Relaxed surfaces of Y2Mn3Al9 (Cmcm)

Miller indices refer to the conventional cell with roughly a = 12.9 Å, b = 7.6 Å, c = 9.6 Å. A slab's termination, or an adsorbate's site, needn't be the most stable one. Unless it was free, the lattice is the bulk crystal's, which may come from another functional.

A (201) slab (72 Al, 24 Mn and 16 Y atoms, net moment 73.7 μB), relaxed in r2SCAN:
112
Lattice="7.6339 0 0 0 23.1487 0 0 0 26.0888" pbc="T T F"
Al 1.324 17.807 7.645
Al 6.709 14.004 7.683
Al 1.325 10.167 7.758
Mn 7.468 22.075 8.048
Mn 3.788 10.769 8.161
Al 6.434 11.388 8.439
Al 2.32 22.823 8.529
Al 4.353 13.287 8.647
Y 6.396 18.986 8.641
Y 2.53 7.444 8.658
Al 6.244 4.164 8.902
Al 2.585 15.77 8.919
Al 0.239 1.252 9.034
Mn 3.675 4.235 9.037
Mn 0.053 15.897 9.003
Al 7.183 7.007 9.239
Al 5.174 16.097 9.155
Al 3.452 18.517 9.184
Al 1.137 4.755 9.315
Al 5.141 8.826 9.317
Al 1.368 20.356 9.341
Y 4.959 1.067 9.37
Y 1.389 12.759 9.4
Mn 3.875 21.097 9.729
Mn 7.624 9.471 9.757
Al 2.392 2.33 10.27
Al 4.812 6.266 10.257
Al 2.478 10.019 10.336
Al 1.052 17.853 10.339
Al 6.37 21.64 10.34
Al 6.402 13.978 10.375
Mn 7.593 2.983 10.853
Mn 3.853 14.516 10.882
Al 5.092 3.64 11.256
Y 5.093 11.357 11.271
Al 1.345 15.242 11.267
Al 1.227 7.774 11.441
Al 5.083 19.355 11.409
Al 7.191 5.424 11.527
Al 3.462 16.996 11.491
Y 1.335 22.86 11.485
Mn 3.804 8.182 11.695
Mn 0.028 19.78 11.706
Al 6.391 8.559 11.853
Al 0.406 10.955 11.872
Al 4.264 22.482 11.939
Y 6.411 16.613 12.048
Al 2.627 20.13 11.95
Y 2.526 5.029 12.073
Al 6.323 1.15 12.154
Al 2.53 12.734 12.203
Mn 3.776 1.815 12.468
Mn 0.054 13.435 12.525
Al 1.288 2.397 13.045
Al 5.105 6.339 13.044
Al 2.802 10.165 13.02
Al 5.188 13.967 13.041
Al 1.371 17.917 13.047
Al 6.619 21.719 13.068
Mn 7.593 6.92 13.621
Mn 3.871 18.45 13.563
Al 2.506 7.586 13.935
Al 6.347 19.151 13.886
Y 6.343 3.707 14.016
Y 2.594 15.272 14.041
Al 0.447 9.402 14.15
Al 6.444 11.755 14.138
Al 2.574 0.177 14.236
Al 4.222 20.93 14.217
Mn 7.621 0.554 14.394
Mn 3.845 12.105 14.383
Al 5.044 0.962 14.648
Al 3.374 3.311 14.561
Y 5.152 9.024 14.604
Al 7.279 14.889 14.598
Al 1.266 12.529 14.68
Al 1.275 5.096 14.833
Al 5.162 16.642 14.822
Y 1.276 20.527 14.818
Mn 3.776 5.753 15.236
Mn 0.036 17.369 15.207
Al 2.553 10.245 15.749
Al 2.585 17.907 15.714
Al 0.995 2.47 15.832
Al 6.209 6.406 15.819
Al 4.869 14.032 15.75
Al 6.295 21.865 15.753
Mn 3.807 22.414 16.332
Mn 0.059 10.787 16.359
Y 1.142 7.669 16.718
Al 5.185 11.528 16.748
Y 5.206 19.126 16.688
Al 3.366 1.729 16.85
Al 4.954 3.981 16.774
Al 1.324 23.059 16.772
Al 7.269 13.367 16.905
Al 1.357 15.787 16.934
Mn 7.492 4.501 17.052
Al 4.056 7.483 17.055
Mn 3.87 15.987 17.086
Al 2.427 4.571 17.187
Al 6.402 16.114 17.17
Y 6.347 1.292 17.431
Y 2.579 12.898 17.448
Al 0.537 18.598 17.441
Al 6.137 9.061 17.56
Al 2.617 20.497 17.65
Mn 7.605 21.116 17.928
Mn 3.651 9.81 18.041
Al 5.142 21.718 18.331
Al 5.141 14.078 18.443
Al 2.892 17.88 18.406
